Relaxed structures: R3m GeTe(11-20) on I4/mmm Ba2ZrO4(001)

4 cells of GeTe(11-20) on 6 of Ba2ZrO4(001), with [2-201] along [1-10]; the film is strained by +3.8% and −2.5% in the plane and −1.4% along its normal. The learned potential PET-MAD placed the film on the substrate, for up to three pairs of terminations. DFT then relaxed up to 6 Å on each side of the interface, with the rest of the substrate held and the rest of the film rigid, and the same atoms of each slab alone.

The interface (36 Ba, 44 Ge, 72 O, 44 Te and 18 Zr atoms), relaxed in r2SCAN+rVV10:
214
Lattice="4.1816 4.1816 0 -12.5449 12.5449 0 0 0 56" pbc="T T F"
O -0.012 4.186 7.309
O 4.17 4.186 7.309
O -4.193 8.367 7.309
O -0.012 8.367 7.309
O -8.375 12.549 7.309
O -4.193 12.549 7.309
Ba -2.087 2.093 7.427
Ba 2.094 2.093 7.427
Ba -6.269 6.275 7.427
Ba -2.087 6.275 7.427
Ba -10.451 10.457 7.427
Ba -6.269 10.457 7.427
Zr -0.003 0.002 9.373
O -0.007 2.093 9.379
Zr -4.185 4.184 9.373
O -2.095 4.179 9.377
Zr -0.003 4.184 9.373
O 2.086 4.179 9.377
O -4.188 6.275 9.379
O -0.007 6.275 9.379
Zr -8.366 8.366 9.373
O -6.277 8.36 9.377
Zr -4.185 8.366 9.373
O -2.096 8.36 9.377
O -8.37 10.456 9.379
O -4.188 10.457 9.379
O -10.459 12.542 9.377
Zr -8.366 12.547 9.373
O -6.277 12.542 9.377
O -8.37 14.638 9.379
Ba 2.088 2.091 11.382
Ba -2.094 6.273 11.382
Ba 2.088 6.273 11.382
Ba -6.276 10.454 11.382
Ba -2.094 10.454 11.382
Ba -6.276 14.636 11.382
O -0.005 0.008 11.524
O -4.187 4.19 11.524
O -0.005 4.19 11.524
O -8.369 8.371 11.524
O -4.187 8.371 11.524
O -8.369 12.553 11.524
O -2.091 2.091 13.986
O 2.091 2.091 13.986
O -6.272 6.272 13.986
O -2.091 6.272 13.986
O -10.454 10.454 13.986
O -6.272 10.454 13.986
Ba 0 0 14.123
Ba -4.182 4.182 14.123
Ba 0 4.182 14.123
Ba -8.363 8.363 14.123
Ba -4.182 8.363 14.123
Ba -8.363 12.545 14.123
Zr -2.091 2.091 16.105
O 0 2.091 16.105
Zr 2.091 2.091 16.105
O -2.091 4.182 16.105
O 2.091 4.182 16.105
Zr -6.272 6.272 16.105
O -4.182 6.272 16.105
Zr -2.091 6.272 16.105
O 0 6.272 16.105
O -6.272 8.363 16.105
O -2.091 8.363 16.105
Zr -10.454 10.454 16.105
O -8.363 10.454 16.105
Zr -6.272 10.454 16.105
O -4.182 10.454 16.105
O -10.454 12.545 16.105
O -6.272 12.545 16.105
O -8.363 14.636 16.105
Ba 0 0 18.088
Ba -4.182 4.182 18.088
Ba 0 4.182 18.088
Ba -8.363 8.363 18.088
Ba -4.182 8.363 18.088
Ba -8.363 12.545 18.088
O -2.091 2.091 18.224
O 2.091 2.091 18.224
O -6.272 6.272 18.224
O -2.091 6.272 18.224
O -10.454 10.454 18.224
O -6.272 10.454 18.224
O 4.027 4.197 20.699
O 0.055 8.197 20.73
O -4.113 8.465 20.665
O -4.281 12.453 20.693
O -8.289 12.636 20.672
O 0.001 4.27 20.765
Ba -2.106 6.317 20.847
Ba 2.076 6.278 20.849
Ba -2.128 10.435 20.839
Ba -6.246 10.46 20.827
Ba -10.402 14.618 20.84
Ba -6.273 14.582 20.831
O -4.164 6.261 22.63
O -6.28 8.347 22.698
O -8.383 10.444 22.689
O -10.462 12.558 22.657
O -0.022 2.122 22.842
Zr -0.007 4.187 22.769
O -2.098 8.331 22.846
Zr -4.209 8.356 22.802
Zr -8.351 12.504 22.804
Zr -4.177 12.534 22.844
Zr -8.346 16.706 22.837
Zr -0.011 8.365 22.896
O -4.191 10.443 22.945
O -6.279 12.524 22.941
O -8.363 14.626 22.872
O -2.059 4.161 22.98
O 2.064 4.174 22.978
O 0.024 6.246 23.068
Ba 2.156 6.163 24.83
O -4.305 8.147 24.84
O -8.585 12.412 24.844
Ba -10.359 14.434 24.819
O -4.229 4.514 24.89
Ba -6.269 6.298 24.88
Ba -2.316 6.365 24.891
O -8.209 8.569 24.871
Ba -10.389 10.434 24.868
Ba -6.306 10.401 24.904
O -12.379 12.661 24.861
O 0.047 4.104 25.18
Ge -0.06 4.059 26.936
Te -0.163 6.511 27.872
Te -6.802 12.731 27.998
Ge 0.233 1.802 28.135
Te 2.554 3.414 28.065
Te -3.801 9.759 28.062
Ge -5.652 7.857 28.251
Ge -8.751 10.93 28.254
Te -4.302 6.054 29.866
Ge -5.314 11.502 29.934
Te -7.349 9.17 30.043
Te -10.379 12.237 30.043
Ge 0.95 5.289 30.089
Ge -2.318 8.523 30.054
Ge -8.476 14.519 30.074
Te -1.066 2.948 30.218
Te 2.615 3.378 32.121
Ge -2.838 4.931 32.08
Te -0.615 6.607 32.1
Te -6.84 12.863 32.135
Ge 0.33 1.621 32.2
Ge -5.86 7.901 32.234
Te -3.734 9.743 32.153
Ge -9.042 11.063 32.227
Te -1.121 2.93 34.202
Ge 0.857 5.336 34.194
Te -4.257 6.066 34.202
Ge -2.279 8.472 34.194
Te -7.393 9.202 34.202
Ge -5.416 11.608 34.194
Te -10.529 12.339 34.202
Ge -8.552 14.744 34.194
Ge 0.334 1.677 36.252
Te 2.538 3.453 36.26
Ge -2.802 4.813 36.252
Te -0.598 6.589 36.26
Ge -5.938 7.949 36.252
Te -3.734 9.725 36.26
Ge -9.075 11.085 36.252
Te -6.87 12.861 36.26
Te -1.121 2.93 38.319
Ge 0.857 5.336 38.311
Te -4.257 6.066 38.319
Ge -2.279 8.472 38.311
Te -7.393 9.202 38.319
Ge -5.416 11.608 38.311
Te -10.529 12.339 38.319
Ge -8.552 14.744 38.311
Ge 0.334 1.677 40.369
Te 2.538 3.453 40.377
Ge -2.802 4.813 40.369
Te -0.598 6.589 40.377
Ge -5.938 7.949 40.369
Te -3.734 9.725 40.377
Ge -9.075 11.085 40.369
Te -6.87 12.861 40.377
Te -1.121 2.93 42.436
Ge 0.857 5.336 42.428
Te -4.257 6.066 42.436
Ge -2.279 8.472 42.428
Te -7.393 9.202 42.436
Ge -5.416 11.608 42.428
Te -10.529 12.339 42.436
Ge -8.552 14.744 42.428
Ge 0.44 1.68 44.393
Ge -2.696 4.816 44.393
Ge -5.833 7.953 44.393
Ge -8.969 11.089 44.393
Te 2.56 3.422 44.495
Te -0.577 6.558 44.495
Te -3.713 9.695 44.495
Te -6.849 12.831 44.495
Te -1.081 2.86 46.606
Te -4.217 5.996 46.606
Te -7.353 9.133 46.606
Te -10.49 12.269 46.606
Ge 0.936 5.169 46.826
Ge -2.201 8.305 46.826
Ge -5.337 11.442 46.826
Ge -8.473 14.578 46.826
Ge 0.623 1.508 48.37
Ge -2.513 4.644 48.37
Ge -5.649 7.78 48.37
Ge -8.785 10.916 48.37
Te 2.524 3.389 48.691
Te -0.612 6.525 48.691
Te -3.749 9.662 48.691
Te -6.885 12.798 48.691

The strained slab of R3m GeTe(11-20) alone (44 Ge and 44 Te atoms), relaxed in r2SCAN+rVV10:
88
Lattice="4.1816 4.1816 0 -12.5449 12.5449 0 0 0 34.56" pbc="T T F"
Te 2.53 3.397 6.949
Te -0.607 6.532 6.949
Te -3.74 9.672 6.949
Te -6.879 12.803 6.95
Ge 0.671 1.524 7.243
Ge -2.466 4.659 7.244
Ge -5.6 7.798 7.243
Ge -8.739 10.931 7.244
Ge 0.949 5.172 8.81
Ge -2.186 8.31 8.811
Ge -5.323 11.444 8.812
Ge -8.46 14.58 8.811
Te -1.061 2.865 9.007
Te -4.196 6.003 9.008
Te -7.333 9.137 9.008
Te -10.47 12.274 9.008
Te 2.574 3.421 11.082
Te -0.561 6.559 11.082
Te -3.698 9.694 11.082
Te -6.835 12.831 11.082
Ge 0.451 1.684 11.217
Ge -2.684 4.821 11.218
Ge -5.821 7.957 11.218
Ge -8.957 11.093 11.218
Te -1.115 2.933 13.167
Ge 0.862 5.338 13.159
Te -4.251 6.069 13.167
Ge -2.274 8.475 13.159
Te -7.387 9.205 13.167
Ge -5.41 11.611 13.159
Te -10.524 12.341 13.167
Ge -8.546 14.747 13.159
Ge 0.34 1.68 15.218
Te 2.544 3.455 15.226
Ge -2.797 4.816 15.218
Te -0.592 6.592 15.226
Ge -5.933 7.952 15.218
Te -3.729 9.728 15.226
Ge -9.069 11.088 15.218
Te -6.865 12.864 15.226
Te -1.115 2.933 17.285
Ge 0.862 5.338 17.277
Te -4.251 6.069 17.285
Ge -2.274 8.475 17.277
Te -7.387 9.205 17.285
Ge -5.41 11.611 17.277
Te -10.524 12.341 17.285
Ge -8.546 14.747 17.277
Ge 0.34 1.68 19.335
Te 2.544 3.455 19.343
Ge -2.797 4.816 19.335
Te -0.592 6.592 19.343
Ge -5.933 7.952 19.335
Te -3.729 9.728 19.343
Ge -9.069 11.088 19.335
Te -6.865 12.864 19.343
Te -1.115 2.933 21.402
Ge 0.862 5.338 21.394
Te -4.251 6.069 21.402
Ge -2.274 8.475 21.394
Te -7.387 9.205 21.402
Ge -5.41 11.611 21.394
Te -10.524 12.341 21.402
Ge -8.546 14.747 21.394
Ge 0.445 1.683 23.359
Ge -2.691 4.819 23.359
Ge -5.827 7.955 23.359
Ge -8.963 11.091 23.359
Te 2.565 3.425 23.461
Te -0.571 6.561 23.461
Te -3.707 9.697 23.461
Te -6.844 12.834 23.461
Te -1.076 2.863 25.571
Te -4.212 5.999 25.571
Te -7.348 9.135 25.571
Te -10.484 12.271 25.571
Ge 0.941 5.172 25.792
Ge -2.195 8.308 25.792
Ge -5.331 11.444 25.792
Ge -8.467 14.581 25.792
Ge 0.629 1.511 27.336
Ge -2.507 4.647 27.336
Ge -5.643 7.783 27.336
Ge -8.78 10.919 27.336
Te 2.529 3.392 27.657
Te -0.607 6.528 27.657
Te -3.743 9.664 27.657
Te -6.879 12.8 27.657
